Relaxed crystal structures

LaPtBe4 (P-6m2), relaxed in r2SCAN:
{"group": "P-6m2", "cell": {"a": 5.168, "c": 3.721}, "sites": [["La", "1a", 0, 0, 0], ["Pt", "1c", "1/3", "2/3", 0], ["Be", "1e", "2/3", "1/3", 0], ["Be", "3k", 0.5109, 0.4891, 0.5]]}

LaCo3PtBe4 (I4mm), relaxed in r2SCAN:
{"group": "I4mm", "cell": {"a": 3.777, "c": 15.704}, "sites": [["La", "2a", 0, 0, 0], ["Pt", "2a", 0, 0, 0.59], ["Co", "2a", 0, 0, 0.7583], ["Co", "2a", 0, 0, 0.259], ["Co", "2a", 0, 0, 0.4178], ["Be", "4b", 0, 0.5, 0.185], ["Be", "4b", 0, 0.5, 0.3307]]}

LaCoPtAl5 (Imm2), relaxed in r2SCAN:
{"group": "Imm2", "cell": {"a": 7.182, "b": 4.062, "c": 9.797}, "sites": [["La", "2a", 0, 0, 0], ["Pt", "2b", 0, 0.5, 0.2695], ["Co", "2b", 0, 0.5, 0.7428], ["Al", "2b", 0, 0.5, 0.5143], ["Al", "4c", 0.198, 0, 0.3452], ["Al", "4c", 0.181, 0, 0.6685]]}

LaCo2PtAl5 (I4mm), relaxed in r2SCAN:
{"group": "I4mm", "cell": {"a": 4.18, "c": 16.712}, "sites": [["La", "2a", 0, 0, 0], ["Pt", "2a", 0, 0, 0.581], ["Co", "2a", 0, 0, 0.7504], ["Co", "2a", 0, 0, 0.2527], ["Al", "2a", 0, 0, 0.4303], ["Al", "4b", 0, 0.5, 0.1686], ["Al", "4b", 0, 0.5, 0.3312]]}

LaTi2PtAl5 (I4mm), relaxed in r2SCAN:
{"group": "I4mm", "cell": {"a": 4.189, "c": 18.851}, "sites": [["La", "2a", 0, 0, 0], ["Pt", "2a", 0, 0, 0.5715], ["Ti", "2a", 0, 0, 0.7439], ["Ti", "2a", 0, 0, 0.2484], ["Al", "2a", 0, 0, 0.4389], ["Al", "4b", 0, 0.5, 0.1464], ["Al", "4b", 0, 0.5, 0.3493]]}

LaTi2PtAl5 (P4mm), relaxed in r2SCAN:
{"group": "P4mm", "cell": {"a": 4.185, "c": 9.443}, "sites": [["La", "1a", 0, 0, 0], ["Pt", "1b", 0.5, 0.5, 0.1464], ["Ti", "1b", 0.5, 0.5, 0.4911], ["Ti", "1a", 0, 0, 0.4993], ["Al", "1b", 0.5, 0.5, 0.8831], ["Al", "2c", 0.5, 0, 0.2954], ["Al", "2c", 0.5, 0, 0.7027]]}
